Relaxed crystal structures

NbIr (P4/mmm), relaxed in r2SCAN:
{"group": "P4/mmm", "cell": {"a": 2.861, "c": 3.869}, "sites": [["Nb", "1a", 0, 0, 0], ["Ir", "1d", 0.5, 0.5, 0.5]]}

NbOs (P4/mmm), relaxed in r2SCAN:
{"group": "P4/mmm", "cell": {"a": 3.059, "c": 3.428}, "sites": [["Nb", "1a", 0, 0, 0], ["Os", "1d", 0.5, 0.5, 0.5]]}

MoIr (P4/mmm), relaxed in r2SCAN:
{"group": "P4/mmm", "cell": {"a": 2.751, "c": 3.897}, "sites": [["Mo", "1a", 0, 0, 0], ["Ir", "1d", 0.5, 0.5, 0.5]]}

MoIr (Pmma), relaxed in r2SCAN:
{"group": "Pmma", "cell": {"a": 8.902, "b": 2.759, "c": 4.797}, "sites": [["Mo", "2a", 0, 0, 0], ["Mo", "2e", 0.25, 0, 0.3318], ["Ir", "2d", 0, 0.5, 0.5], ["Ir", "2f", 0.25, 0.5, 0.8384]]}
